Relaxed structures: Ir3B2

A uniaxial stress strained Ir3B2 along [001]. Positive strain is tensile. The atoms and the rest of the lattice relaxed, so that the only stress is the imposed one.

Ir3B2 (Imma), relaxed in r2SCAN (VASP):
{"group": "Imma", "cell": {"a": 2.839, "b": 5.723, "c": 14.516}, "sites": [["B", "4e", 0, 0.25, 0.4324], ["B", "4e", 0, 0.25, 0.8739], ["Ir", "4a", 0, 0, 0], ["Ir", "8h", 0, 0.0026, 0.3286]]}

Ir3B2 (Imma), -0.5% uniaxial strain along [001], relaxed in r2SCAN (VASP):
{"group": "Imma", "cell": {"a": 2.844, "b": 5.728, "c": 14.443}, "sites": [["B", "4e", 0, 0.25, 0.4326], ["B", "4e", 0, 0.25, 0.8737], ["Ir", "4a", 0, 0, 0], ["Ir", "8h", 0, 0.0025, 0.3287]]}

Ir3B2 (Imma), -0.5% uniaxial strain along [001], relaxed in PBEsol (VASP):
{"group": "Imma", "cell": {"a": 2.823, "b": 5.713, "c": 14.375}, "sites": [["B", "4e", 0, 0.25, 0.126], ["B", "4e", 0, 0.25, 0.5671], ["Ir", "4a", 0, 0, 0], ["Ir", "8h", 0, 0.0031, 0.6716]]}

Ir3B2 (Imma), -1% uniaxial strain along [001], relaxed in r2SCAN (VASP):
{"group": "Imma", "cell": {"a": 2.85, "b": 5.733, "c": 14.371}, "sites": [["B", "4e", 0, 0.25, 0.4328], ["B", "4e", 0, 0.25, 0.8735], ["Ir", "4a", 0, 0, 0], ["Ir", "8h", 0, 0.0024, 0.3287]]}

Ir3B2 (Imma), -1% uniaxial strain along [001], relaxed in PBEsol (VASP):
{"group": "Imma", "cell": {"a": 2.829, "b": 5.719, "c": 14.303}, "sites": [["B", "4e", 0, 0.25, 0.1263], ["B", "4e", 0, 0.25, 0.5668], ["Ir", "4a", 0, 0, 0], ["Ir", "8h", 0, 0.003, 0.6716]]}

Ir3B2 (Imma), -1.5% uniaxial strain along [001], relaxed in r2SCAN (VASP):
{"group": "Imma", "cell": {"a": 2.856, "b": 5.737, "c": 14.298}, "sites": [["B", "4e", 0, 0.25, 0.433], ["B", "4e", 0, 0.25, 0.8732], ["Ir", "4a", 0, 0, 0], ["Ir", "8h", 0, 0.0023, 0.3288]]}

Ir3B2 (Imma), -1.5% uniaxial strain along [001], relaxed in PBEsol (VASP):
{"group": "Imma", "cell": {"a": 2.835, "b": 5.725, "c": 14.23}, "sites": [["B", "4e", 0, 0.25, 0.1265], ["B", "4e", 0, 0.25, 0.5666], ["Ir", "4a", 0, 0, 0], ["Ir", "8h", 0, 0.0029, 0.6715]]}

Ir3B2 (Imma), -1.5% uniaxial strain along [001], other dimensions held, relaxed in r2SCAN (VASP):
{"group": "Imma", "cell": {"a": 2.839, "b": 5.723, "c": 14.298}, "sites": [["B", "4e", 0, 0.25, 0.4329], ["B", "4e", 0, 0.25, 0.8734], ["Ir", "4a", 0, 0, 0], ["Ir", "8h", 0, 0.0026, 0.3286]]}

Ir3B2 (Imma), -1.5% uniaxial strain along [001], other dimensions held, relaxed in PBEsol (VASP):
{"group": "Imma", "cell": {"a": 2.818, "b": 5.707, "c": 14.23}, "sites": [["B", "4e", 0, 0.25, 0.1262], ["B", "4e", 0, 0.25, 0.5667], ["Ir", "4a", 0, 0, 0], ["Ir", "8h", 0, 0.0033, 0.6716]]}
